Relaxed crystal structures

AgMgGaSe3 (Cm), relaxed in r2SCAN+rVV10:
{"group": "Cm", "cell": {"a": 13.7, "b": 4.051, "c": 6.013, "beta": 115.65}, "sites": [["Ag", "2a", 0, 0, 0], ["Mg", "2a", 0.3271, 0, 0.3167], ["Ga", "2a", 0.6588, 0, 0.6695], ["Se", "2a", 0.1665, 0, 0.4377], ["Se", "2a", 0.4977, 0, 0.7179], ["Se", "2a", 0.8182, 0, 0.0538]]}

RbAgZrS3 (P21/m), relaxed in r2SCAN+rVV10:
{"group": "P2_1/m", "cell": {"a": 8.402, "b": 3.859, "c": 9.571, "beta": 110.49}, "sites": [["Rb", "2e", 0.2418, 0.25, 0.2714], ["Ag", "2e", 0.0723, 0.25, 0.6075], ["Zr", "2e", 0.6864, 0.25, 0.154], ["S", "2e", 0.1208, 0.25, 0.8785], ["S", "2e", 0.5317, 0.25, 0.8641], ["S", "2e", 0.7429, 0.25, 0.4311]]}

RbAgZrS3 (Cmcm), relaxed in r2SCAN+rVV10:
{"group": "Cmcm", "cell": {"a": 3.837, "b": 14.604, "c": 10.101}, "sites": [["Rb", "4c", 0, 0.742, 0.25], ["Ag", "4c", 0, 0.4492, 0.25], ["Zr", "4a", 0, 0, 0], ["S", "4c", 0, 0.0598, 0.25], ["S", "8f", 0, 0.3798, 0.0309]]}

SrYAgS3 (C2/m), relaxed in r2SCAN+rVV10:
{"group": "C2/m", "cell": {"a": 17.238, "b": 3.953, "c": 8.32, "beta": 103.59}, "sites": [["Ag", "4i", 0.0212, 0, 0.7117], ["Sr", "4i", 0.3669, 0, 0.9293], ["Y", "4i", 0.3353, 0, 0.4129], ["S", "2a", 0, 0, 0], ["S", "2d", 0, 0.5, 0.5], ["S", "4i", 0.1718, 0, 0.3611], ["S", "4i", 0.1806, 0, 0.8207]]}

SrYAgS3 (Cmcm), relaxed in r2SCAN+rVV10:
{"group": "Cmcm", "cell": {"a": 4.027, "b": 13.193, "c": 10.245}, "sites": [["Sr", "4c", 0, 0.7507, 0.25], ["Ag", "4c", 0, 0.4722, 0.25], ["Y", "4a", 0, 0, 0], ["S", "4c", 0, 0.0872, 0.25], ["S", "8f", 0, 0.3605, 0.0551]]}

AgCuSnTe3 (Cc), relaxed in r2SCAN+rVV10:
{"group": "Cc", "cell": {"a": 7.679, "b": 13.209, "c": 7.701, "beta": 110.64}, "sites": [["Ag", "4a", 0.375, 0.2509, 0.625], ["Cu", "4a", 0.388, 0.4209, 0.1372], ["Sn", "4a", 0.3651, 0.0891, 0.1132], ["Te", "4a", 0.0276, 0.4162, 0.0105], ["Te", "4a", 0.9801, 0.0748, 0.99], ["Te", "4a", 0.4927, 0.2646, 0.0066]]}
